Relaxed structures from a DFT study of these cases:
- a Ga vacancy near the interface of amorphous Al2O3 on amorphous InGa3Zn2O8
- a Ga vacancy with added 3 H near the interface of amorphous Al2O3 on amorphous InGa3Zn2O8

They can include metastable forms and reference structures, such as a clean host or a free molecule. Learned potentials proposed many of the starting structures, and made any amorphous part.

A periodic cell (Al52Ga29H3In10O158Zn20, charge +4, net moment 2 μB), relaxed in r2SCAN:
272
Lattice="11 0 0 0 11 0 0 0 25.3497" pbc="T T T"
Ga 8.402 3.835 0.204
O 7.898 9.379 0.216
O 0.267 9.921 0.24
In 2.529 3.929 0.412
Zn 3.607 0.714 0.641
Zn 7.613 0.351 0.703
Ga 5.576 5.133 0.939
O 5.932 7.13 0.906
Ga 9.603 9.068 0.926
Ga 3.226 7.303 1.043
O 3.73 5.504 1.116
O 5.796 3.142 1.202
O 8.946 5.394 1.163
In 10.932 6.159 1.194
O 1.417 7.743 1.213
O 3.006 2.322 1.646
O 9.02 2.732 1.577
O 3.282 10.091 1.62
O 0.398 0.983 1.728
Zn 10.972 2.882 1.661
Zn 1.418 9.859 1.861
O 6.317 0.348 2.147
O 9.006 10.533 2.12
O 0.809 4.489 2.305
O 9.857 7.757 2.34
Ga 6.013 2.065 2.642
O 3.96 7.819 2.71
O 6.02 5.396 2.803
Zn 8.356 6.341 2.822
Ga 5.7 7.241 2.845
Ga 10.299 0.387 3.11
Zn 8.723 3.518 3.267
O 7.288 7.914 3.349
Ga 3.825 9.886 3.335
Ga 2.81 2.047 3.419
In 7.323 9.965 3.403
O 0.373 9.845 3.567
O 4.632 2.54 3.899
O 1.068 6.745 3.922
Ga 10.789 8.065 3.928
O 2.839 0.362 4.027
O 7.221 2.401 4.026
Zn 4.803 4.577 3.967
Ga 1.26 4.847 4.072
O 9.935 1.814 4.244
O 8.799 5.1 4.282
O 5.413 9.942 4.29
Zn 2.949 7.111 4.386
O 1.687 2.928 4.536
O 3.121 5.129 4.745
O 2.975 8.976 4.934
O 8.608 10.611 4.947
Zn 1.612 10.37 5.068
O 4.969 7.231 5.219
Ga 8.259 1.419 5.255
Ga 5.484 2.384 5.592
O 10.114 7.995 5.623
Zn 10.758 2.83 5.731
O 5.912 4.219 5.746
Ga 4.732 8.978 5.709
O 0.503 4.672 5.823
In 7.897 4.799 6.145
O 6.589 1.05 6.226
Zn 4.864 5.829 6.444
O 8.78 2.761 6.509
In 2.448 3.798 6.471
Zn 10.687 6.288 6.538
In 9.021 9.46 6.66
O 0.62 10.295 6.662
O 4.019 2.346 6.773
O 7.017 9.064 7.205
O 4.481 9.994 7.219
O 0.958 2.394 7.349
O 9.087 5.767 7.466
O 1.29 7.012 7.46
Ga 6.211 10.697 7.539
Zn 1.575 0.567 7.699
H 3.9 7.839 7.733
Ga 0.814 8.738 7.673
O 3.654 5.007 7.802
O 6.15 6.079 7.87
O 8.728 0.135 8.09
O 10.078 8.781 8.405
Ga 4.381 1.865 8.513
In 7.978 2.119 8.453
Zn 2.531 6.286 8.739
O 4.002 7.759 8.69
O 6.048 1.122 8.772
O 3.127 0.601 8.907
Ga 5.414 4.699 8.931
In 6.316 7.867 8.891
O 7.09 3.922 8.966
O 1.842 9.397 9.035
Ga 0.269 2.733 9.054
Ga 3.758 9.687 9.141
Zn 8.782 5.047 9.212
O 9.575 3.192 9.513
O 0.161 0.897 9.623
O 1.463 4.009 9.642
O 4.412 3.26 9.729
O 5.589 9.705 9.693
Ga 9.562 10.898 9.75
Ga 9.605 7.894 9.919
H 1.611 7.983 9.974
O 7.855 7.469 10.17
Zn 1.725 0.025 10.351
O 5.396 6.151 10.403
O 10.059 6.178 10.399
Zn 6.349 0.231 10.642
O 8.214 0.969 10.581
O 1.855 7.223 10.582
Ga 2.872 3.335 10.742
O 9.983 9.48 10.957
O 3.092 9.844 11.173
In 0.722 5.313 11.29
O 2.319 1.706 11.404
In 9.154 2.556 11.664
O 5.761 6.002 11.675
O 2.768 4.751 11.845
Zn 8.158 6.371 11.795
O 5.311 1.057 12.052
O 10.983 3.455 12.13
O 8.262 4.5 12.129
Ga 2.361 8.406 12.055
Zn 3.62 0.314 12.423
O 10.252 0.953 12.826
Ga 0.996 1.595 12.757
Zn 4.045 5.723 12.763
Ga 10.022 9.27 12.821
O 3.645 7.6 13.026
O 8.577 7.956 12.967
O 0.738 8.417 13.08
O 0.453 5.717 13.348
O 1.958 0.048 13.398
Ga 6.197 1.811 13.419
O 6.033 3.718 13.5
O 8.02 2.172 13.61
Al 7.915 4.108 13.814
Al 0.173 4.075 13.931
O 6.722 10.323 13.919
H 5.267 4.036 13.994
O 1.35 2.755 14.068
Ga 7.298 8.634 14.095
Al 0.714 7.11 14.339
O 9.683 10.025 14.476
Ga 9.466 0.968 14.633
O 9.535 4.019 14.632
O 7.544 5.667 14.706
O 4.319 5.731 14.802
Al 3.826 7.608 14.829
O 5.859 7.703 15.002
O 3.421 9.393 15.085
Al 2.049 10.539 15.065
O 5.549 1.511 15.159
O 2.183 6.82 15.214
O 10.371 7.346 15.449
Al 6.507 0.045 15.493
O 3.267 3.473 15.615
Al 5.936 5.863 15.552
Al 8.813 6.502 15.722
Al 1.607 2.557 15.821
O 0.833 4.337 15.845
Al 2.616 5.129 15.764
O 10.565 1.913 15.924
O 8.198 8.289 15.906
O 8.147 0.441 16.008
O 2.38 0.962 16.033
Al 10.026 9.072 16.004
O 0.755 9.714 16.002
Al 4.772 2.809 16.183
Al 9.881 3.584 16.4
O 5.886 4.205 16.392
O 5.787 9.863 16.55
Al 4.115 9.453 16.712
Al 6.56 8.238 16.775
O 9.062 5.23 16.936
O 4.174 7.703 16.92
O 8.169 2.933 17.003
O 6.775 6.426 17.133
Al 7.376 4.474 17.355
O 2.667 5.37 17.529
Al 8.099 1.292 17.557
O 4.421 2 17.668
Al 1.268 9.688 17.723
O 3.006 10.233 17.702
O 1.651 2.592 17.76
Al 2.801 1.073 17.91
O 10.236 9.15 18.008
Al 2.978 7.026 18.068
O 10.444 3.521 18.197
O 1.492 8 18.168
O 6.644 0.664 18.333
Al 1.332 4.366 18.296
Al 0.05 1.843 18.531
O 6.994 8.571 18.455
O 1.003 0.235 18.566
O 9.484 0.873 18.55
O 0.263 5.751 18.684
Al 10.861 7.466 18.844
Al 7.375 6.863 18.946
Al 9.575 5.062 18.967
O 7.608 4.852 19.074
O 9.135 6.903 19.085
Al 5.236 1.619 19.205
Al 9.565 10.275 19.334
Al 6.5 10.108 19.371
O 3.493 1.002 19.669
O 3.6 6.85 19.686
O 4.864 9.382 19.662
O 2.054 4.233 20.004
O 6.051 2.965 20.129
O 6.075 6.488 20.094
O 0.597 1.915 20.246
O 8.074 10.107 20.234
Al 1.131 0.164 20.452
Al 6.227 4.747 20.531
O 5.793 0.501 20.611
O 0.298 7.567 20.649
Al 5.025 7.869 20.649
O 2.286 9.773 20.593
O 9.836 4.653 20.696
Al 3.069 5.528 20.689
O 10.614 10.242 20.721
Al 3.957 10.561 20.663
Al 1.485 3.035 21.209
O 4.45 4.686 21.412
Al 6.631 1.847 21.481
Al 0.092 5.713 21.544
Al 1.907 8.273 21.57
O 1.803 6.357 21.669
O 6.343 8.597 21.662
O 8.321 2.318 21.948
O 3.711 8.094 21.93
Al 7.713 9.575 21.898
O 7.253 4.889 22.033
Al 8.875 4.122 22.123
O 1.127 0.408 22.245
O 2.83 2.443 22.236
O 0.646 4.062 22.36
O 4.036 10.899 22.489
Al 10.74 10.198 22.574
Al 4.228 3.44 22.676
O 9.222 9.071 22.688
O 5.718 2.506 22.839
O 9.919 6.076 22.763
O 7.19 0.08 22.862
Al 2.604 0.821 23.029
O 0.934 8.848 23.026
Al 8.52 1.319 23.437
Al 6.68 5.753 23.483
Al 9.345 7.495 23.53
O 5.107 6.369 23.642
Al 4.3 7.877 23.556
Al 5.477 10.75 23.56
O 10.048 0.489 23.826
O 9.357 3.775 23.88
Al 0.12 3.998 24.025
O 7.689 7.11 24.013
O 5.455 9.103 24.227
O 4.122 3.513 24.435
O 2.159 0.573 24.675
O 2.922 7.982 24.658
O 7.614 1.923 24.84
Al 5.78 2.589 24.753
O 6.736 4.526 24.821
Al 1.104 8.414 24.787
O 5.188 0.869 24.881
O 1 5.198 24.962
O 10.339 7.712 24.982
O 0.563 2.625 25.05
Al 6.72 8.174 25.074
Al 0.449 0.781 25.183

A periodic cell (Al52Ga29H3In10O158Zn20, charge +4, net moment 2 μB), relaxed in r2SCAN:
272
Lattice="11 0 0 0 11 0 0 0 25.3497" pbc="T T T"
Ga 8.388 3.838 0.205
O 7.889 9.373 0.19
O 0.249 9.928 0.242
In 2.517 3.942 0.377
Zn 3.588 0.701 0.644
Zn 7.562 0.32 0.697
O 5.91 7.141 0.81
Ga 5.542 5.112 0.883
Ga 9.586 9.071 0.931
O 3.709 5.516 1.128
Ga 3.166 7.318 1.135
O 5.79 3.139 1.182
O 8.906 5.41 1.161
In 10.893 6.157 1.185
O 1.369 7.749 1.248
O 2.994 2.343 1.616
O 9.013 2.758 1.594
O 3.271 10.055 1.613
O 0.353 0.995 1.715
Zn 10.977 2.909 1.673
Zn 1.391 9.94 1.866
O 8.95 10.527 2.121
O 6.285 0.345 2.162
O 0.782 4.534 2.343
O 9.825 7.753 2.353
Ga 6.01 2.073 2.627
O 6.016 5.432 2.741
Ga 5.703 7.284 2.657
Zn 8.335 6.364 2.842
O 3.959 7.802 2.819
Ga 10.237 0.406 3.093
Zn 8.715 3.554 3.278
Ga 2.824 2.126 3.401
O 7.211 7.924 3.383
Ga 3.771 9.898 3.35
O 0.316 9.865 3.542
In 7.28 9.985 3.46
O 2.757 0.429 3.943
O 4.646 2.596 3.877
Zn 4.788 4.639 3.915
Ga 10.794 8.068 3.92
O 7.206 2.402 4.038
O 1.125 6.795 3.994
Ga 1.31 4.904 4.099
O 9.946 1.852 4.239
O 8.805 5.134 4.289
O 5.359 9.979 4.325
O 1.733 3.017 4.534
Zn 2.883 7.223 4.753
O 3.197 5.192 4.854
O 2.891 9.171 4.948
O 8.613 10.657 4.94
Zn 1.491 10.527 5.034
Ga 8.296 1.468 5.28
Ga 5.593 2.467 5.536
O 10.051 7.938 5.582
Zn 10.817 2.858 5.715
O 5.99 4.314 5.661
Ga 4.594 9.285 5.843
O 0.557 4.703 5.864
O 4.464 7.493 6.009
In 7.955 4.921 6.183
O 6.669 1.163 6.309
O 8.831 2.833 6.515
Zn 4.908 5.759 6.458
In 2.47 3.867 6.561
Zn 10.752 6.322 6.575
In 9.107 9.485 6.633
O 0.437 10.299 6.583
O 4.121 2.504 6.737
O 7.072 9.085 7.15
O 0.992 2.355 7.313
O 4.588 10.38 7.295
O 1.423 7.06 7.35
O 9.195 5.758 7.54
H 4.146 7.772 7.602
Ga 0.86 8.747 7.621
Zn 1.539 0.488 7.724
Ga 6.445 10.752 7.682
O 6.33 6.06 7.784
O 3.741 5.027 7.998
O 8.599 0.117 8.131
Ga 4.444 1.798 8.369
In 8.005 2.21 8.438
O 10.147 8.776 8.402
O 4.154 7.884 8.6
O 1.984 9.672 8.695
Zn 2.624 6.533 8.825
In 6.406 7.884 8.815
O 6.114 1.249 8.852
Ga 5.478 4.81 8.921
O 3.122 0.803 9.003
Ga 0.283 2.678 9.022
Ga 3.855 9.773 9.071
O 7.085 3.952 9.155
Zn 8.806 5.067 9.285
O 9.603 3.183 9.499
O 0.136 0.843 9.57
O 1.514 3.882 9.636
O 5.726 9.785 9.625
Ga 9.529 10.887 9.772
O 4.505 3.186 9.881
Ga 9.683 7.869 9.911
O 7.909 7.471 10.13
Zn 1.718 10.983 10.315
O 5.42 6.207 10.353
H 5.146 2.78 10.497
O 10.058 6.158 10.474
O 8.245 0.977 10.631
O 1.874 7.008 10.555
Zn 6.417 0.237 10.692
Ga 2.795 3.203 10.796
O 9.992 9.473 10.951
O 3.088 9.767 11.053
In 0.814 5.313 11.277
O 2.281 1.585 11.448
O 5.767 6.018 11.627
In 9.186 2.569 11.677
Zn 8.229 6.369 11.779
Ga 2.322 8.25 11.84
O 5.276 1.114 12.007
O 2.816 4.555 11.957
O 0.008 3.463 12.106
O 8.252 4.489 12.123
Zn 3.62 0.196 12.37
Zn 4.029 5.72 12.7
O 10.245 0.951 12.847
Ga 1.006 1.501 12.82
Ga 10.04 9.229 12.815
O 3.613 7.585 12.961
O 8.573 7.946 12.958
O 0.74 8.373 13.01
Ga 6.18 1.805 13.419
O 0.504 5.686 13.354
O 1.98 10.972 13.406
O 6.016 3.708 13.476
O 8.002 2.163 13.608
Al 7.908 4.093 13.807
H 5.238 4.041 13.942
Al 0.177 4.052 13.896
O 6.698 10.314 13.893
O 1.325 2.716 14.082
Ga 7.296 8.625 14.085
Al 0.735 7.104 14.305
O 9.685 10.002 14.466
Ga 9.459 0.95 14.641
O 9.542 4.001 14.613
O 7.541 5.647 14.699
O 4.314 5.725 14.773
Al 3.824 7.595 14.758
O 5.853 7.69 14.978
O 5.53 1.492 15.147
O 3.444 9.361 15.086
Al 2.07 10.498 15.077
O 2.192 6.826 15.213
O 10.375 7.33 15.412
Al 6.493 0.028 15.477
Al 5.925 5.849 15.534
O 3.258 3.465 15.608
Al 8.82 6.484 15.698
Al 1.607 2.543 15.828
Al 2.616 5.126 15.753
O 10.552 1.889 15.941
O 0.83 4.313 15.871
O 8.194 8.268 15.893
O 8.131 0.426 15.993
O 2.377 0.942 16.026
Al 10.032 9.045 15.987
O 0.762 9.682 15.996
Al 4.763 2.8 16.171
Al 9.891 3.576 16.388
O 5.881 4.191 16.375
O 5.791 9.847 16.542
Al 4.125 9.416 16.716
Al 6.546 8.212 16.766
O 9.066 5.219 16.922
O 8.165 2.923 16.99
O 4.218 7.68 16.955
O 6.773 6.404 17.121
Al 7.375 4.468 17.334
Al 8.095 1.281 17.544
O 2.673 5.359 17.523
O 4.418 1.985 17.656
Al 1.268 9.662 17.718
O 3.007 10.211 17.687
O 1.651 2.57 17.759
Al 2.8 1.052 17.899
O 10.239 9.127 18.001
Al 2.994 7.011 18.07
O 10.438 3.505 18.195
O 1.5 7.979 18.171
O 6.641 0.65 18.326
Al 1.327 4.352 18.272
O 6.993 8.554 18.444
O 9.478 0.853 18.538
Al 0.045 1.823 18.513
O 1 0.212 18.558
O 0.259 5.733 18.682
Al 10.863 7.448 18.841
Al 7.372 6.848 18.935
Al 9.571 5.044 18.96
O 7.603 4.835 19.059
O 9.133 6.886 19.084
Al 5.233 1.601 19.191
Al 9.562 10.255 19.322
Al 6.497 10.088 19.358
O 3.49 0.983 19.657
O 3.596 6.839 19.699
O 4.861 9.363 19.666
O 2.045 4.218 19.994
O 6.046 2.947 20.12
O 6.072 6.474 20.086
O 0.589 1.896 20.235
O 8.07 10.094 20.224
Al 1.124 0.147 20.441
Al 6.225 4.731 20.509
O 5.787 0.484 20.605
O 0.297 7.547 20.649
O 2.28 9.757 20.592
O 9.822 4.644 20.697
Al 3.062 5.508 20.681
Al 5.02 7.851 20.659
O 10.608 10.225 20.714
Al 3.95 10.545 20.655
Al 1.475 3.02 21.196
O 4.447 4.669 21.399
Al 6.621 1.829 21.469
Al 0.09 5.699 21.535
Al 1.902 8.257 21.573
O 1.803 6.338 21.67
O 6.349 8.575 21.658
O 8.311 2.293 21.943
O 3.701 8.087 21.948
Al 7.71 9.563 21.885
O 7.248 4.867 22.016
Al 8.859 4.084 22.108
O 1.118 0.396 22.238
O 2.82 2.436 22.233
O 0.636 4.044 22.352
O 4.021 10.899 22.481
Al 10.738 10.188 22.567
Al 4.224 3.428 22.662
O 9.221 9.067 22.682
O 5.708 2.482 22.832
O 9.957 6.071 22.785
O 7.18 0.063 22.86
Al 2.59 0.815 23.024
O 0.93 8.837 23.036
Al 8.504 1.3 23.438
Al 6.675 5.744 23.454
Al 9.357 7.491 23.519
Al 5.46 10.747 23.542
O 5.101 6.359 23.627
Al 4.266 7.855 23.584
O 10.041 0.487 23.819
O 9.334 3.771 23.873
Al 0.095 4.014 24.012
O 7.692 7.101 23.971
O 5.432 9.102 24.202
O 4.128 3.527 24.423
O 2.139 0.584 24.675
Al 5.775 2.572 24.739
O 2.906 7.965 24.71
O 7.604 1.906 24.844
O 6.728 4.52 24.799
Al 1.091 8.415 24.806
O 5.173 0.856 24.88
O 0.979 5.206 24.96
O 10.321 7.718 24.991
Al 6.724 8.184 24.999
O 0.541 2.643 25.05
Al 0.421 0.796 25.17

A periodic cell (Al52Ga29H3In10O158Zn20, charge +3, net moment 1 μB), relaxed in r2SCAN:
272
Lattice="11 0 0 0 11 0 0 0 25.3497" pbc="T T T"
Ga 8.395 3.808 0.145
O 7.838 9.349 0.25
O 0.341 9.868 0.275
In 2.549 3.842 0.37
Zn 7.5 0.325 0.663
Zn 3.661 0.599 0.699
O 5.601 7.138 0.688
Ga 9.607 9.082 0.864
Ga 5.662 5.221 0.957
O 8.96 5.385 1.057
Ga 3.515 7.301 1.054
O 5.849 3.184 1.2
In 10.975 6.17 1.154
O 1.564 7.662 1.213
O 3.745 5.344 1.308
O 9.056 2.696 1.487
Zn 10.995 2.846 1.602
O 0.451 0.974 1.72
O 3.07 2.272 1.686
O 3.377 9.987 1.733
Zn 1.507 9.62 1.884
O 9.017 10.512 2.093
O 6.314 0.386 2.231
O 0.734 4.475 2.276
O 9.858 7.771 2.26
Zn 8.312 6.34 2.618
Ga 6.045 2.134 2.657
O 5.992 5.412 2.869
O 4.013 7.705 2.874
Ga 10.344 0.342 3.053
Zn 8.808 3.503 3.143
Zn 4.247 4.582 3.217
O 7.292 7.849 3.21
In 7.318 9.901 3.354
Ga 2.835 1.931 3.455
Ga 3.936 9.741 3.465
Ga 5.671 7.134 3.589
O 0.412 9.811 3.569
O 4.635 2.659 3.869
Ga 10.644 8.097 3.907
O 7.272 2.534 4.008
Ga 1.078 4.885 4.015
O 0.907 6.784 3.951
O 2.987 0.268 4.118
O 8.965 5.132 4.067
O 9.937 1.771 4.174
Zn 2.783 7.104 4.378
O 5.508 9.601 4.395
O 1.645 2.832 4.507
O 2.946 5.149 4.496
O 8.584 10.585 4.903
O 3.054 8.834 5.141
Zn 1.692 10.255 5.071
Ga 8.278 1.412 5.176
O 5.228 7.066 5.409
Ga 5.547 2.541 5.536
O 9.955 7.992 5.594
Zn 10.848 2.701 5.669
O 0.38 4.659 5.745
In 8.167 4.697 5.891
O 6.631 1.137 6.106
Ga 4.803 8.826 6.054
O 6.232 4.121 6.176
In 2.429 3.835 6.292
O 8.902 2.704 6.476
Zn 10.63 6.31 6.494
O 4.028 2.448 6.641
In 8.854 9.418 6.617
O 0.585 10.39 6.593
Zn 5.142 5.629 6.687
O 4.532 10.469 7.009
O 6.841 9.067 7.158
O 1.011 2.47 7.327
O 8.973 5.805 7.396
O 3.454 5.093 7.503
Ga 6.311 10.872 7.469
Zn 1.61 0.641 7.6
O 1.032 7.139 7.553
Ga 0.709 8.901 7.689
Zn 2.845 6.806 7.814
O 4.223 8.102 7.913
O 8.484 0.136 8.031
Ga 4.364 2.011 8.369
In 8.001 2.241 8.395
O 5.955 5.975 8.446
O 9.974 8.974 8.423
O 6.049 1.335 8.698
Ga 3.812 9.859 8.675
O 3.098 0.787 8.87
O 1.973 9.468 8.874
Ga 0.331 2.7 9.037
In 6.163 7.959 8.962
Zn 8.765 5.144 9.164
O 9.667 3.274 9.401
O 0.14 0.843 9.465
O 7.285 3.844 9.612
Ga 5.667 4.644 9.603
O 5.479 9.868 9.615
Ga 9.506 10.918 9.65
O 4.351 3.325 9.734
O 1.468 3.922 9.847
Ga 9.523 8.021 9.935
H 1.616 7.39 9.987
O 7.777 7.575 10.191
Zn 1.729 10.943 10.257
O 9.988 6.278 10.353
O 8.201 1.048 10.492
Zn 6.256 0.406 10.562
Ga 2.857 3.142 10.789
O 1.828 7 10.849
O 9.969 9.563 10.933
O 5.221 6.967 11.104
In 0.553 5.248 11.249
O 5.197 5.655 11.29
O 2.962 9.804 11.25
O 2.201 1.557 11.408
In 8.943 2.751 11.504
Zn 8.331 6.54 11.866
O 5.244 1.133 12.052
Ga 2.177 8.42 12.076
O 10.811 3.391 12.158
O 8.27 4.691 12.175
Zn 3.606 0.221 12.435
O 2.933 4.148 12.363
H 4.348 7.61 12.447
O 10.248 0.647 12.826
Ga 0.921 1.423 12.796
Ga 10.043 9.576 12.85
H 2.439 3.595 13.05
O 8.607 8.118 12.963
O 3.587 7.656 13.06
O 0.634 8.45 13.126
Zn 4.521 4.809 13.233
O 0.425 5.676 13.295
Ga 6.167 1.917 13.413
O 1.965 0.01 13.492
O 8.047 2.168 13.506
O 6.066 3.774 13.549
Al 7.853 4.183 13.817
Al 0.073 4.048 13.943
O 6.665 10.326 13.926
O 1.357 2.754 13.957
Ga 7.344 8.682 14.163
Al 0.623 7.089 14.32
Ga 9.369 0.953 14.646
O 9.607 10.028 14.614
O 9.453 4.041 14.659
O 7.526 5.736 14.735
O 4.293 5.79 14.909
Al 3.811 7.606 14.905
O 5.85 7.728 15.034
O 5.491 1.54 15.13
O 2.132 6.834 15.148
O 3.433 9.383 15.149
Al 2.064 10.523 15.157
Al 6.418 0.066 15.483
O 3.24 3.509 15.542
O 10.332 7.316 15.481
Al 5.934 5.883 15.61
O 0.817 4.339 15.734
O 10.539 1.949 15.815
Al 1.581 2.583 15.783
Al 2.559 5.163 15.763
Al 8.765 6.516 15.813
O 8.041 0.51 15.997
O 2.355 1.008 16.037
O 8.19 8.306 15.97
O 0.756 9.699 16.048
Al 10.039 9.05 16.075
Al 4.749 2.852 16.158
Al 9.798 3.56 16.413
O 5.861 4.233 16.443
O 5.764 9.873 16.577
Al 6.561 8.268 16.819
Al 4.108 9.437 16.798
O 8.121 2.919 17.034
O 9.016 5.199 16.963
O 4.131 7.685 16.961
O 6.777 6.451 17.165
Al 7.342 4.457 17.409
O 2.638 5.366 17.518
Al 8.037 1.278 17.585
O 4.406 2.038 17.66
O 1.628 2.63 17.746
O 2.964 10.277 17.689
Al 1.243 9.692 17.782
Al 2.784 1.112 17.913
O 10.244 9.169 18.045
Al 2.942 7.005 18.12
O 10.413 3.506 18.18
O 1.494 8.012 18.21
Al 1.326 4.384 18.342
O 6.604 0.64 18.362
O 9.472 0.882 18.517
O 6.968 8.578 18.504
O 0.978 0.265 18.584
Al 0.033 1.859 18.56
O 0.238 5.763 18.565
Al 9.579 5.092 18.939
Al 7.367 6.872 18.984
Al 10.872 7.46 18.951
O 7.593 4.854 19.107
O 9.117 6.911 19.053
Al 5.224 1.605 19.213
Al 9.576 10.304 19.347
Al 6.474 10.087 19.465
O 4.795 9.387 19.601
O 3.487 1.004 19.668
O 3.569 6.821 19.732
O 2.036 4.274 20.037
O 6.085 2.935 20.123
O 6.059 6.482 20.116
O 8.092 10.164 20.236
O 0.597 1.939 20.26
Al 1.107 0.187 20.484
Al 6.242 4.727 20.535
O 5.784 0.485 20.637
Al 4.999 7.878 20.613
O 2.222 9.775 20.58
O 9.902 4.724 20.653
O 0.298 7.519 20.668
Al 3.895 10.525 20.661
Al 3.071 5.531 20.809
O 10.575 10.328 20.765
Al 1.468 3.062 21.227
O 4.485 4.617 21.377
Al 6.682 1.828 21.474
Al 0.168 5.836 21.535
Al 1.847 8.175 21.52
O 6.361 8.695 21.514
O 8.369 2.337 21.93
O 1.923 6.278 21.909
O 3.705 8.201 21.874
Al 7.75 9.609 21.889
O 7.309 4.877 22.017
Al 8.985 4.192 22.102
O 1.125 0.42 22.287
O 2.812 2.458 22.259
O 0.569 4.023 22.355
O 4.029 10.934 22.481
Al 10.758 10.175 22.589
Al 4.252 3.408 22.653
O 9.225 9.055 22.712
O 5.733 2.462 22.839
O 9.901 6.014 22.774
O 7.232 0.11 22.856
Al 2.608 0.828 23.048
O 0.958 8.834 23.037
Al 8.586 1.382 23.44
Al 6.69 5.758 23.425
O 5.119 6.381 23.396
Al 9.351 7.463 23.524
Al 4.299 7.883 23.476
Al 5.495 10.791 23.506
O 10.067 0.465 23.886
O 9.386 3.688 23.879
Al 0.144 3.962 24.022
O 7.679 7.113 24.023
O 5.472 9.124 24.117
O 4.151 3.497 24.421
O 2.231 0.528 24.71
O 3.003 7.944 24.667
O 7.605 1.934 24.829
Al 5.789 2.589 24.75
O 6.731 4.563 24.797
Al 1.191 8.361 24.772
O 5.241 0.837 24.918
O 0.656 2.585 25.028
O 1.031 5.151 24.965
O 10.378 7.696 24.962
Al 6.65 8.173 25.04
Al 0.51 0.722 25.202
